Relaxed point defects in Rb2PdGeO4 (P42/n)

Each is one defect in a periodic cell, named by the atoms that it adds and removes. Nearby atoms may have rearranged, and its site needn't be the most stable one. Unless it was free, the lattice is the bulk crystal's, which may come from another functional.

Pd in place of one O atom (Ge16O63Pd17Rb32, charge -4, atomic moments summing to 2 μB), loosely relaxed in r2SCAN:
128
Lattice="0 0 12.3563 14.7619 0 0 0 14.7619 0" pbc="T T T"
O 12.793 2.515 0.232
Pd 11.081 3.599 0.298
O 9.32 4.637 0.288
O 12.118 5.34 0.321
O 9.972 1.846 0.358
O 5.608 7.301 0.929
O 7.695 9.016 0.969
O 1.704 14.717 0.988
Ge 5.865 9.094 1.088
O 14.382 13.036 1.078
Rb 4.595 0.255 1.163
Rb 2.378 6.932 1.204
Rb 7.07 12.125 1.175
Rb 0.18 9.973 1.252
O 0.038 5.072 1.483
Ge 1.45 12.944 1.499
O 13.181 7.574 1.601
Ge 13.189 5.756 1.72
Rb 10.165 6.996 1.817
Rb 12.206 0.271 1.944
Ge 9.203 1.518 1.904
Rb 0.371 2.439 1.889
Rb 7.035 4.741 1.946
O 7.408 1.806 2.017
O 9.085 14.461 2.054
O 5.474 9.828 2.621
O 4.805 12.723 2.801
O 2.471 9.378 2.905
Pd 3.662 11.026 2.852
Pd 7.35 0.029 3.091
Pd 14.719 7.427 3.096
O 12.262 5.448 3.249
O 10.018 2.031 3.382
O 12.828 2.671 3.405
Pd 11.132 3.764 3.362
O 9.374 4.873 3.431
Pd 1.774 12.45 3.748
O 5.61 0.351 4.142
Rb 7.711 10.039 4.196
O 7.328 13.033 4.195
Rb 4.571 7.802 4.265
Ge 5.525 13.289 4.301
Ge 1.546 9.07 4.427
Rb 2.743 0.518 4.547
O 1.504 7.253 4.562
Rb 13.564 12.235 4.605
O 14.742 9.833 4.685
O 12.774 0.117 4.928
O 0.302 1.828 4.912
Ge 13.248 1.843 4.916
Rb 14.519 4.826 4.902
Ge 8.935 5.599 4.966
O 7.106 5.675 5.03
Rb 12.287 7.799 4.983
Rb 9.988 14.432 5.022
Rb 7.722 2.593 5.061
O 9.187 7.388 5.137
O 2.665 9.422 5.817
O 5.463 10.096 5.869
Pd 3.707 11.151 5.857
O 1.993 12.229 5.897
O 4.795 12.917 5.854
Pd 0.036 0.017 6.097
Pd 7.373 7.388 6.139
O 12.847 2.671 6.443
O 10.048 1.954 6.545
Pd 11.103 3.694 6.484
O 9.351 4.746 6.457
O 12.181 5.454 6.501
Rb 2.572 7.074 7.25
O 5.566 7.422 7.172
O 7.687 9.081 7.263
Ge 5.867 9.206 7.341
Rb 7.141 12.229 7.34
O 2.037 0.041 7.427
Rb 0.36 10.082 7.435
Ge 1.564 13.081 7.425
O 14.52 13.055 7.426
Rb 4.863 0.382 7.556
Rb 12.202 0.238 8.003
Ge 9.179 1.461 8.017
O 7.441 1.905 8.02
Ge 12.958 5.82 8.037
O 9.19 14.413 7.971
Rb 0.394 2.549 8.078
Rb 7.029 4.709 8.088
Rb 9.976 7.058 8.113
O 14.747 5.555 8.189
O 13.041 7.639 8.178
O 5.472 9.927 8.892
O 2.024 12.151 8.873
O 2.69 9.329 9.012
Pd 3.755 11.063 8.96
O 4.856 12.762 9.035
Pd 0.011 7.346 9.248
Pd 7.438 14.69 9.312
O 10.013 1.866 9.544
O 12.096 5.352 9.509
O 12.802 2.514 9.581
Pd 11.064 3.596 9.554
O 9.327 4.688 9.601
O 1.737 7.052 10.334
O 0.03 9.132 10.303
Rb 4.773 7.596 10.378
Rb 7.77 9.979 10.413
Ge 1.818 8.87 10.483
Rb 14.482 12.054 10.463
Rb 2.627 14.374 10.517
O 5.651 0.234 10.603
O 7.388 12.748 10.606
Ge 5.648 13.185 10.583
O 0.279 1.594 11.103
Ge 13.224 1.688 11.085
Rb 14.46 4.653 11.1
Ge 8.924 5.453 11.131
Rb 7.637 2.454 11.186
O 7.099 5.569 11.169
O 9.213 7.245 11.231
Rb 12.182 7.662 11.211
Rb 10.028 14.297 11.16
O 12.915 14.667 11.195
O 2.524 9.272 12.04
O 5.37 9.939 11.974
O 4.732 12.736 12.039
Pd 3.625 11.023 12.109
Pd 7.407 7.288 12.261
O 1.919 12.075 12.317
Pd 14.727 14.662 12.278

Pd in place of one O atom (Ge16O63Pd17Rb32, charge -1, atomic moments summing to 0.3 μB), loosely relaxed in r2SCAN:
128
Lattice="0 0 12.3563 14.7619 0 0 0 14.7619 0" pbc="T T T"
Pd 0.033 14.703 0.064
O 12.842 2.601 0.338
O 9.342 4.647 0.347
O 10.02 1.867 0.449
Pd 11.093 3.623 0.38
O 12.151 5.388 0.412
O 7.773 9.048 0.82
O 5.642 7.392 0.885
Ge 5.964 9.18 1.015
Rb 4.685 0.34 1.091
Rb 2.698 7.001 1.099
Rb 0.242 9.936 1.13
O 14.433 13.025 1.124
O 1.768 14.71 1.147
Rb 7.136 12.205 1.158
Ge 1.508 12.891 1.483
Rb 0.35 2.646 1.942
Rb 6.993 4.742 1.926
Ge 12.927 5.838 1.93
Rb 9.931 7.114 1.93
O 13.069 7.653 1.949
Rb 12.197 0.255 1.982
Ge 9.189 1.52 1.966
O 7.4 1.839 2.057
O 14.712 5.533 2.078
O 9.028 14.472 2.072
O 5.669 9.947 2.559
O 2.767 9.278 2.73
Pd 3.809 11.038 2.732
O 4.775 12.823 2.724
Pd 7.308 0.055 3.132
Pd 0.014 7.363 3.072
O 12.051 5.475 3.427
O 10.011 1.967 3.467
O 12.782 2.686 3.486
Pd 11.024 3.727 3.465
O 9.267 4.789 3.51
Pd 1.818 12.228 3.705
Rb 2.624 0.443 4.141
O 0.077 9.176 4.069
O 5.555 0.363 4.195
O 1.727 7.072 4.165
Rb 4.897 7.744 4.151
Ge 1.864 8.9 4.206
O 7.266 13.059 4.221
Rb 7.904 10.117 4.269
Rb 13.546 12.068 4.339
Ge 5.466 13.296 4.274
O 0.256 1.781 5.009
Ge 13.19 1.884 4.996
Ge 8.866 5.555 5.044
Rb 12.059 7.834 5.044
O 12.913 0.095 5.081
Rb 7.675 2.56 5.107
Rb 14.437 4.865 5.058
O 7.046 5.668 5.124
Rb 9.975 14.309 5.062
O 9.155 7.335 5.198
O 2.68 9.27 5.732
O 5.483 10.089 5.817
Pd 3.696 11.04 5.797
O 1.878 11.942 5.833
O 4.668 12.849 5.781
Pd 14.758 0.009 6.03
Pd 7.353 7.386 6.216
O 12.818 2.676 6.532
O 9.293 4.693 6.531
O 10.009 1.915 6.612
Pd 11.053 3.685 6.564
O 12.11 5.446 6.598
O 1.828 14.702 7.032
O 14.444 13.068 7.134
O 5.532 7.459 7.216
Rb 2.65 6.982 7.259
O 7.66 9.098 7.313
Ge 5.846 9.243 7.333
Rb 0.249 9.915 7.26
Rb 7.117 12.233 7.251
Ge 1.485 12.942 7.259
Rb 4.714 0.377 7.361
Rb 12.237 0.226 8.131
Ge 9.242 1.484 8.137
Rb 0.4 2.625 8.117
Ge 12.934 5.821 8.111
Rb 7.005 4.705 8.192
O 14.729 5.538 8.207
Rb 9.942 7.072 8.176
O 13.05 7.637 8.197
O 9.088 14.429 8.168
O 7.458 1.797 8.291
O 5.412 10.051 8.837
O 1.887 12.173 8.791
O 2.643 9.34 8.896
Pd 3.655 11.097 8.879
O 4.687 12.838 8.933
Pd 0.022 7.34 9.25
Pd 7.39 14.735 9.282
O 10.127 1.84 9.628
Pd 11.139 3.597 9.645
O 12.129 5.372 9.62
O 12.908 2.56 9.686
O 9.369 4.609 9.654
O 1.765 7.064 10.319
Rb 4.829 7.674 10.317
O 0.044 9.138 10.281
Rb 7.817 10.049 10.313
O 7.335 12.919 10.277
O 5.68 0.271 10.393
Ge 1.836 8.887 10.408
Ge 5.553 13.21 10.434
Rb 14.417 12.04 10.535
Rb 2.538 14.35 10.525
Ge 13.312 1.758 11.205
Rb 14.481 4.782 11.239
Ge 8.955 5.422 11.159
O 7.13 5.525 11.181
O 9.245 7.209 11.202
Rb 12.126 7.746 11.234
Rb 10.097 14.299 11.249
O 0.364 1.681 11.299
Rb 7.68 2.464 11.278
O 13.008 14.74 11.304
O 2.59 9.313 11.939
O 5.431 10.032 11.913
Pd 3.669 11.069 12.043
O 4.773 12.804 11.958
Pd 7.429 7.301 12.188
O 1.946 12.104 12.251

Pd in place of one Rb atom (Ge16O64Pd17Rb31, charge +1), loosely relaxed in r2SCAN:
128
Lattice="0 0 12.3563 14.7619 0 0 0 14.7619 0" pbc="T T T"
Pd 0.039 0.062 0.105
O 10.022 1.961 0.445
O 12.808 2.731 0.381
Pd 11.05 3.721 0.419
O 9.288 4.719 0.381
O 12.082 5.473 0.447
O 5.576 7.451 1.002
O 1.887 14.692 1.004
Rb 4.721 0.452 1.083
Rb 2.643 6.954 1.129
O 7.683 9.118 1.063
Ge 5.865 9.236 1.119
Rb 0.285 9.932 1.072
Rb 7.085 12.245 1.079
Ge 1.56 12.918 1.136
O 14.505 13.08 1.135
Pd 14.26 2.16 1.879
Ge 12.902 5.913 1.948
Ge 9.251 1.531 1.972
Rb 6.982 4.746 2.022
O 14.691 5.706 2.016
Rb 9.904 7.135 2.018
O 12.958 7.735 2.039
O 9.115 14.475 2.021
Rb 12.125 14.665 2.048
O 7.47 1.838 2.103
O 5.459 10.041 2.635
O 2.691 9.335 2.721
Pd 3.703 11.083 2.684
O 1.957 12.115 2.653
O 4.696 12.847 2.697
Pd 7.38 0.018 3.093
Pd 14.721 7.459 3.083
O 10.118 1.926 3.467
O 12.875 2.641 3.464
Pd 11.106 3.688 3.474
O 12.1 5.439 3.458
O 9.344 4.721 3.557
O 1.691 7.126 4.147
O 0.052 9.258 4.127
O 7.303 12.97 4.097
Rb 2.477 14.631 4.075
O 5.647 0.32 4.157
Rb 4.838 7.68 4.172
Ge 1.833 8.938 4.222
Rb 7.784 10.057 4.184
Rb 14.391 12.111 4.19
Ge 5.515 13.267 4.21
Rb 14.629 4.742 4.854
Ge 13.28 1.794 4.984
O 12.966 0.018 5.102
O 0.319 1.688 5.103
Rb 7.652 2.551 5.097
Ge 8.939 5.535 5.069
O 7.121 5.638 5.127
Rb 12.145 7.74 5.125
Rb 10.003 14.36 5.113
O 9.218 7.321 5.179
O 2.647 9.333 5.738
O 4.735 12.838 5.731
O 5.442 10.07 5.795
Pd 3.692 11.086 5.771
O 1.947 12.102 5.801
Pd 7.4 7.385 6.179
Pd 14.757 14.734 6.183
O 12.826 2.623 6.48
O 10.023 1.94 6.624
Pd 11.11 3.669 6.557
O 9.378 4.715 6.578
O 12.219 5.376 6.607
O 5.581 7.444 7.176
O 7.68 9.124 7.241
O 1.781 14.705 7.228
Rb 4.691 0.409 7.259
Rb 2.65 6.981 7.266
Ge 5.863 9.23 7.298
Rb 0.267 9.902 7.279
Rb 7.095 12.235 7.254
Ge 1.52 12.912 7.316
O 14.46 13.011 7.266
Rb 12.213 0.271 8.145
Ge 9.217 1.534 8.141
Rb 0.382 2.678 8.139
Ge 12.983 5.805 8.14
Rb 7.002 4.742 8.18
Rb 9.973 7.1 8.184
O 13.069 7.624 8.203
O 9.105 14.478 8.189
O 7.434 1.827 8.253
O 0.005 5.54 8.301
O 5.443 10.027 8.815
O 1.935 12.108 8.831
O 2.682 9.315 8.899
Pd 3.689 11.069 8.86
O 4.691 12.827 8.879
Pd 7.369 0.012 9.259
Pd 0.027 7.349 9.301
O 12.129 5.395 9.642
O 10.05 1.938 9.653
O 12.813 2.587 9.718
Pd 11.087 3.674 9.686
O 9.349 4.738 9.722
O 5.639 0.305 10.327
O 0.068 9.178 10.3
Rb 7.785 10.043 10.346
O 7.311 12.964 10.271
O 1.758 7.079 10.375
Rb 4.844 7.642 10.351
Ge 1.855 8.896 10.411
Rb 14.372 12.118 10.376
Ge 5.524 13.25 10.386
Rb 2.524 14.507 10.36
Ge 13.251 1.837 11.246
Ge 8.902 5.553 11.222
O 7.086 5.673 11.245
Rb 12.123 7.764 11.233
O 0.297 1.755 11.321
Rb 7.638 2.551 11.281
O 9.198 7.337 11.33
Rb 10.02 14.386 11.251
Rb 14.629 4.805 11.444
O 12.96 0.072 11.479
O 2.662 9.318 11.923
Pd 3.691 11.075 11.946
O 4.718 12.841 11.901
O 5.45 10.079 11.971
O 1.924 12.068 11.981
Pd 7.384 7.394 12.341

Pd in place of one Ge atom (Ge15O64Pd17Rb32, charge -2), loosely relaxed in r2SCAN:
128
Lattice="0 0 12.3563 14.7619 0 0 0 14.7619 0" pbc="T T T"
Pd 14.357 14.462 0.268
O 12.781 2.447 0.366
Pd 11.109 3.572 0.4
O 9.385 4.666 0.373
O 12.208 5.314 0.413
O 9.984 1.868 0.495
O 5.709 7.382 0.92
O 13.427 12.845 0.878
O 7.856 9.011 0.966
Rb 4.555 0.278 1.15
Rb 2.702 6.974 1.082
Ge 6.037 9.168 1.08
Rb 0.446 10.121 1.075
Rb 7.087 12.255 1.068
Pd 1.655 13.095 1.056
Rb 7.009 4.735 1.922
Ge 12.941 5.826 1.93
Rb 9.97 7.108 1.941
O 13.049 7.647 1.899
Ge 9.191 1.537 2.027
Rb 0.313 2.572 2.021
O 0.657 14.584 1.982
O 7.398 1.829 2.097
O 14.724 5.549 2.088
O 9.08 14.486 2.162
Rb 12.139 0.279 2.272
O 5.651 9.927 2.612
Pd 3.818 11.007 2.618
O 2.145 11.986 2.637
O 2.787 9.228 2.686
O 4.841 12.793 2.713
Pd 0.004 7.403 3.017
Pd 7.335 0.051 3.174
O 12.052 5.519 3.434
O 9.983 2.028 3.533
Pd 11.017 3.779 3.517
O 9.255 4.841 3.527
O 12.78 2.764 3.603
Rb 14.371 12.382 3.681
O 0.071 9.234 3.981
Rb 2.452 14.368 4.115
O 5.569 0.343 4.193
O 1.687 7.1 4.157
Rb 4.858 7.738 4.176
Ge 1.849 8.927 4.151
Rb 7.814 10.134 4.263
O 7.317 13.05 4.267
Ge 5.51 13.278 4.263
Rb 12.12 7.829 5.034
Ge 13.202 1.962 5.114
Rb 14.487 4.907 5.056
Ge 8.857 5.615 5.056
O 7.041 5.74 5.136
O 12.89 0.182 5.193
O 0.257 1.856 5.183
Rb 7.666 2.591 5.165
O 9.172 7.397 5.202
Rb 10.014 14.406 5.166
O 2.617 9.326 5.689
Pd 3.645 11.094 5.75
O 5.435 10.106 5.805
O 1.873 12.076 5.751
O 4.672 12.866 5.755
Pd 14.72 0.056 6.152
Pd 7.364 7.452 6.233
O 9.269 4.755 6.545
O 12.807 2.788 6.629
Pd 11.043 3.763 6.606
O 12.078 5.527 6.606
O 10.027 1.991 6.652
Rb 2.66 7.027 7.226
O 5.557 7.511 7.241
Rb 0.255 9.955 7.192
Ge 1.439 12.918 7.245
O 14.392 13.067 7.158
O 1.765 14.706 7.161
Rb 4.613 0.413 7.276
O 7.661 9.185 7.297
Ge 5.834 9.305 7.329
Rb 7.029 12.298 7.268
Rb 0.463 2.691 8.085
O 14.741 5.586 8.125
Ge 12.95 5.873 8.099
Rb 12.296 0.277 8.213
Ge 9.311 1.533 8.194
Rb 9.955 7.072 8.211
O 13.049 7.693 8.179
O 9.128 14.48 8.167
O 7.535 1.881 8.347
Rb 7.04 4.739 8.25
O 2.664 9.332 8.844
O 5.427 10.122 8.831
Pd 3.624 11.119 8.841
O 1.821 12.097 8.755
O 4.597 12.907 8.884
Pd 0.041 7.362 9.214
Pd 7.406 0.026 9.259
O 12.194 5.422 9.633
O 10.231 1.856 9.671
Pd 11.246 3.624 9.692
O 9.448 4.614 9.685
O 13.07 2.661 9.771
O 1.784 7.044 10.244
O 7.277 12.95 10.186
O 5.675 0.341 10.318
Rb 4.884 7.748 10.343
O 0.084 9.122 10.284
Rb 7.818 10.101 10.314
Ge 1.879 8.872 10.366
Ge 5.497 13.286 10.363
Rb 2.328 14.347 10.385
Rb 14.29 12.006 10.497
O 13.048 14.71 10.955
Ge 13.415 1.698 11.229
Ge 9.021 5.438 11.181
O 7.195 5.568 11.176
O 9.318 7.228 11.236
Rb 7.714 2.466 11.304
Rb 14.527 4.755 11.258
Rb 12.237 7.753 11.304
Rb 10.282 14.307 11.372
O 0.417 1.576 11.566
O 2.745 9.204 11.854
Pd 3.755 11.021 11.925
O 2.037 11.919 11.879
O 4.768 12.853 11.893
O 5.607 10.048 11.974
Pd 7.502 7.314 12.234

Pd in place of one Ge atom (Ge15O64Pd17Rb32, charge -1, atomic moments summing to 1 μB), loosely relaxed in r2SCAN:
128
Lattice="0 0 12.3563 14.7619 0 0 0 14.7619 0" pbc="T T T"
Pd 14.422 14.501 0.243
O 12.768 2.46 0.375
Pd 11.093 3.582 0.403
O 9.375 4.678 0.375
O 12.196 5.317 0.409
O 9.969 1.876 0.492
O 5.691 7.391 0.927
O 13.608 12.846 0.908
O 7.826 9.041 0.971
Rb 2.705 6.959 1.074
Ge 6.011 9.174 1.079
Rb 0.374 10.062 1.062
Rb 7.108 12.247 1.076
Pd 1.65 13.047 1.068
Rb 4.635 0.325 1.152
Rb 7.007 4.734 1.932
Ge 12.931 5.824 1.926
O 13.043 7.646 1.904
O 0.839 14.642 1.871
Ge 9.182 1.531 2.025
Rb 0.309 2.624 2.019
Rb 9.96 7.111 1.95
O 7.388 1.812 2.102
O 14.715 5.551 2.078
Rb 12.122 0.263 2.231
O 9.079 14.478 2.156
O 5.622 9.948 2.606
Pd 3.81 11.005 2.638
O 2.116 11.931 2.623
O 2.795 9.233 2.682
O 4.811 12.782 2.712
Pd 0.004 7.398 3.009
Pd 7.334 0.032 3.171
O 12.054 5.503 3.434
O 9.976 2.018 3.53
Pd 11.015 3.765 3.514
O 9.26 4.835 3.532
O 12.771 2.733 3.588
Rb 14.374 12.337 3.768
O 0.078 9.233 3.973
O 1.696 7.093 4.135
Ge 1.852 8.914 4.145
Rb 2.471 14.387 4.141
O 5.566 0.318 4.186
Rb 4.868 7.71 4.173
O 7.308 13.021 4.249
Rb 7.819 10.112 4.253
Ge 5.507 13.256 4.262
Rb 12.113 7.818 5.025
Ge 13.199 1.937 5.1
Rb 14.479 4.896 5.052
Ge 8.866 5.614 5.06
O 7.05 5.737 5.148
O 12.895 0.154 5.189
O 0.255 1.82 5.165
Rb 7.662 2.597 5.161
O 9.173 7.398 5.197
Rb 10.014 14.408 5.168
O 2.616 9.321 5.683
O 5.423 10.101 5.793
Pd 3.639 11.086 5.754
O 1.87 12.07 5.763
O 4.664 12.852 5.754
Pd 14.719 0.04 6.158
Pd 7.37 7.455 6.23
O 12.808 2.767 6.614
Pd 11.051 3.759 6.604
O 9.286 4.762 6.551
O 12.095 5.522 6.608
O 10.021 1.994 6.655
Rb 2.667 7.013 7.221
O 5.564 7.516 7.241
Rb 0.249 9.939 7.193
O 14.398 13.057 7.189
O 1.767 14.7 7.169
Rb 4.631 0.42 7.268
O 7.661 9.2 7.281
Ge 5.836 9.309 7.319
Rb 7.048 12.301 7.27
Ge 1.444 12.915 7.261
Rb 0.453 2.7 8.077
O 14.746 5.589 8.145
Ge 12.954 5.876 8.106
Rb 12.284 0.283 8.222
Ge 9.294 1.545 8.195
Rb 7.037 4.747 8.236
Rb 9.96 7.085 8.205
O 13.064 7.694 8.196
O 9.112 14.49 8.184
O 7.517 1.883 8.351
O 2.684 9.339 8.839
O 5.431 10.132 8.821
Pd 3.639 11.125 8.843
O 1.842 12.103 8.776
O 4.601 12.915 8.894
Pd 0.053 7.365 9.224
Pd 7.393 0.035 9.274
O 12.187 5.428 9.635
O 10.213 1.876 9.672
Pd 11.229 3.64 9.688
O 9.44 4.639 9.688
O 13.046 2.662 9.763
O 1.809 7.048 10.242
O 7.275 12.958 10.21
O 5.665 0.345 10.349
Rb 4.903 7.707 10.32
O 0.108 9.132 10.292
Rb 7.819 10.095 10.31
Ge 1.899 8.87 10.358
Ge 5.497 13.292 10.375
Rb 2.344 14.397 10.363
Rb 14.272 12.02 10.454
O 13.026 14.717 11.022
Ge 13.379 1.72 11.23
Ge 9.013 5.458 11.187
O 7.187 5.592 11.184
Rb 7.701 2.498 11.3
Rb 14.526 4.766 11.253
O 9.305 7.249 11.252
Rb 12.22 7.75 11.294
Rb 10.212 14.33 11.329
O 0.387 1.581 11.558
O 2.76 9.216 11.853
Pd 3.757 11.022 11.924
O 2.036 11.894 11.926
O 4.749 12.848 11.901
O 5.569 10.046 11.964
Pd 7.49 7.331 12.245

Ge in place of one O atom (Ge17O63Pd16Rb32, charge +2), relaxed in r2SCAN:
128
Lattice="0 0 12.3563 14.7619 0 0 0 14.7619 0" pbc="T T T"
Pd 0.111 0.074 0.065
O 10.146 1.846 0.442
O 12.91 2.687 0.363
Pd 11.117 3.651 0.41
O 9.335 4.619 0.381
O 12.099 5.445 0.439
Rb 7.448 12.098 0.824
O 1.984 0.175 0.936
O 5.485 7.241 0.871
Rb 4.935 0.315 1.021
Rb 0.045 10.05 1.023
Rb 2.593 6.943 1.091
Ge 5.727 9.02 1.095
O 7.537 8.983 1.16
Ge 1.729 13.182 1.215
O 14.702 13.203 1.418
Ge 9.326 1.45 1.948
O 7.522 1.65 1.923
Rb 12.315 0.362 2.031
Rb 0.4 2.797 1.98
Rb 7.016 4.593 1.962
O 14.691 5.69 2.009
Ge 12.877 5.876 1.951
Rb 9.848 7.061 2.027
O 12.932 7.702 2.042
O 9.281 14.392 2.121
O 4.969 9.456 2.638
Pd 3.907 11.127 2.707
O 2.732 12.847 2.716
O 5.531 12.224 2.756
Pd 14.675 7.476 3.045
O 2.041 10.244 3.071
Pd 7.489 14.705 3.08
O 10.072 1.944 3.476
Pd 11.087 3.691 3.522
O 12.103 5.442 3.479
O 12.884 2.662 3.578
O 9.307 4.725 3.57
O 5.617 0.218 3.882
O 1.784 7.357 3.989
Rb 7.436 10.048 4.093
Ge 1.773 11.934 4.123
Rb 2.813 0.602 4.215
O 14.51 9.164 4.237
Ge 5.691 13.204 4.236
Rb 4.708 7.308 4.315
Rb 13.319 12.17 4.255
Ge 1.536 9.08 4.379
O 7.482 13.135 4.466
O 13.05 0.059 5.149
Ge 13.306 1.857 5.086
Rb 7.745 2.494 5.092
Rb 14.401 4.907 5.107
Ge 8.868 5.509 5.088
Rb 11.966 7.762 5.085
Rb 10.074 14.366 5.112
O 0.363 1.772 5.187
O 7.048 5.599 5.164
O 9.124 7.299 5.218
O 4.624 12.985 5.629
O 5.178 10.082 5.808
O 2.222 9.619 5.906
Pd 3.417 11.354 5.872
Pd 0.188 14.64 5.982
Pd 7.3 7.37 6.19
O 10.06 1.904 6.643
O 12.854 2.678 6.582
Pd 11.081 3.683 6.609
O 9.311 4.666 6.581
O 12.109 5.467 6.657
O 0.063 12.738 6.708
O 2.013 14.54 6.909
Ge 1.855 12.737 7.109
O 5.46 7.444 7.159
O 7.54 9.147 7.189
Ge 5.72 9.241 7.259
Rb 7.157 12.166 7.268
Rb 4.851 0.409 7.364
Rb 2.548 7.143 7.353
Rb 14.695 9.982 7.51
Rb 12.287 0.328 8.112
Ge 9.271 1.47 8.156
Rb 0.412 2.717 8.153
Rb 6.993 4.648 8.2
Ge 12.897 5.877 8.177
Rb 9.878 7.046 8.191
O 9.173 14.41 8.211
O 7.481 1.733 8.285
O 14.696 5.633 8.281
O 12.986 7.696 8.292
O 5.334 9.971 8.823
O 1.923 12.207 8.809
Pd 3.632 11.08 8.892
O 4.712 12.787 8.88
O 2.557 9.381 8.996
Pd 7.442 14.679 9.283
Pd 14.718 7.402 9.36
O 10.115 1.878 9.656
O 12.861 2.582 9.702
Pd 11.103 3.644 9.683
O 9.348 4.684 9.712
O 12.093 5.411 9.679
Rb 4.785 7.551 10.295
Rb 7.703 9.879 10.271
O 7.356 12.84 10.253
Rb 2.618 14.544 10.313
O 5.707 0.208 10.352
O 1.699 7.105 10.422
O 14.758 9.204 10.424
Ge 5.575 13.156 10.387
Ge 1.788 8.918 10.521
Rb 14.498 12.179 10.471
O 0.343 1.682 11.215
Ge 13.28 1.816 11.224
Ge 8.933 5.466 11.233
O 7.11 5.568 11.246
Rb 10.16 14.32 11.222
Rb 7.74 2.464 11.279
Rb 14.457 4.843 11.275
Rb 12.021 7.768 11.268
O 13.042 0.022 11.445
O 9.179 7.261 11.379
O 4.822 12.73 11.926
O 5.389 9.957 11.988
Pd 3.698 11.04 12.024
O 2.548 9.347 12.059
O 1.997 12.134 12.188
Pd 7.339 7.272 12.334

Ge in place of one O atom (Ge17O63Pd16Rb32, charge -2), loosely relaxed in r2SCAN:
128
Lattice="0 0 12.3563 14.7619 0 0 0 14.7619 0" pbc="T T T"
O 10.07 1.935 0.413
O 12.818 2.798 0.392
Pd 11.026 3.743 0.412
O 9.214 4.675 0.364
O 11.988 5.559 0.473
O 1.887 14.673 0.88
O 5.511 7.39 1.039
Rb 0.26 9.983 1.049
Rb 7.135 12.164 1.021
Ge 1.551 12.905 1.034
O 14.498 13.048 0.998
Rb 4.735 0.354 1.127
Rb 2.574 6.983 1.135
O 7.66 9.026 1.1
Ge 5.84 9.171 1.154
Ge 9.34 1.478 1.948
Rb 0.455 2.924 1.851
Rb 6.9 4.595 2
O 14.595 5.75 2.014
Ge 12.803 5.998 1.975
Rb 9.781 7.036 2.02
O 12.894 7.827 2.007
O 9.278 14.414 1.985
O 7.543 1.708 2.07
Rb 12.459 0.501 2.153
O 1.955 12.088 2.545
O 2.642 9.323 2.71
O 5.445 9.943 2.683
Pd 3.711 11.035 2.656
O 4.827 12.734 2.669
Pd 14.655 7.532 3.063
Pd 7.535 14.65 3.057
O 10.171 1.922 3.44
Pd 11.086 3.755 3.514
O 9.211 4.673 3.513
O 11.965 5.602 3.479
O 12.909 2.901 3.571
O 7.457 12.813 4.039
O 5.82 0.177 4.127
O 1.614 7.158 4.136
O 0.017 9.325 4.126
Rb 2.749 14.197 4.123
Rb 4.745 7.611 4.208
Ge 1.794 8.966 4.225
Rb 7.778 9.941 4.183
Rb 14.428 12.295 4.248
Ge 5.674 13.126 4.178
Ge 8.811 5.465 5.028
Rb 10.397 14.44 5.042
O 13.257 0.348 5.086
Ge 13.602 2.155 5.073
Rb 7.746 2.405 5.089
O 6.988 5.608 5.076
O 9.108 7.259 5.125
Rb 11.964 7.87 5.099
Ge 1.291 2.206 5.203
Rb 14.374 5.22 5.193
O 2.637 9.286 5.739
O 4.857 12.746 5.691
O 5.464 9.987 5.802
Pd 3.716 11.032 5.783
O 1.964 12.045 5.824
Pd 0.288 0.169 6.203
Pd 7.318 7.315 6.166
O 9.211 4.634 6.534
O 10.113 1.88 6.639
O 12.891 2.872 6.582
Pd 11.069 3.721 6.586
O 11.969 5.586 6.679
Rb 4.671 0.379 7.194
O 5.526 7.388 7.221
Rb 2.571 6.906 7.278
O 7.676 9.026 7.262
Ge 5.856 9.17 7.321
Rb 0.262 9.891 7.262
Rb 7.128 12.173 7.262
Ge 1.452 12.835 7.347
O 14.423 12.792 7.36
O 1.934 14.571 7.425
Rb 12.437 0.441 8.066
Ge 9.299 1.451 8.137
Rb 6.869 4.589 8.109
O 7.506 1.73 8.23
Ge 12.787 5.941 8.194
Rb 9.78 7.014 8.181
O 9.182 14.394 8.2
O 14.571 5.665 8.323
O 12.91 7.765 8.289
Rb 0.471 2.849 8.439
O 5.482 9.97 8.84
O 1.944 11.986 8.834
O 2.689 9.245 8.905
Pd 3.705 11.01 8.857
O 4.733 12.774 8.866
Pd 7.435 14.692 9.248
Pd 14.662 7.45 9.333
O 10.088 1.889 9.659
Pd 11.005 3.697 9.686
O 9.184 4.665 9.698
O 11.937 5.507 9.688
O 12.799 2.734 9.761
O 5.706 0.252 10.318
O 0.045 9.261 10.338
Rb 14.351 12.137 10.29
O 7.348 12.884 10.276
Rb 2.559 14.422 10.269
O 1.636 7.093 10.38
Rb 4.787 7.63 10.352
Ge 1.824 8.909 10.411
Rb 7.772 9.976 10.364
Ge 5.557 13.198 10.37
Ge 8.796 5.485 11.204
O 0.284 1.809 11.297
Ge 13.225 1.921 11.264
Rb 7.699 2.444 11.261
Rb 14.342 4.951 11.323
O 6.975 5.607 11.27
O 9.088 7.276 11.297
Rb 11.965 7.849 11.274
Rb 10.153 14.349 11.273
O 12.947 0.137 11.388
O 2.662 9.277 11.918
Pd 3.71 11.038 11.931
O 1.946 12.028 11.905
O 4.765 12.8 11.893
O 5.472 10.023 12.004
Pd 0.032 0.041 12.318
Pd 7.305 7.321 12.354
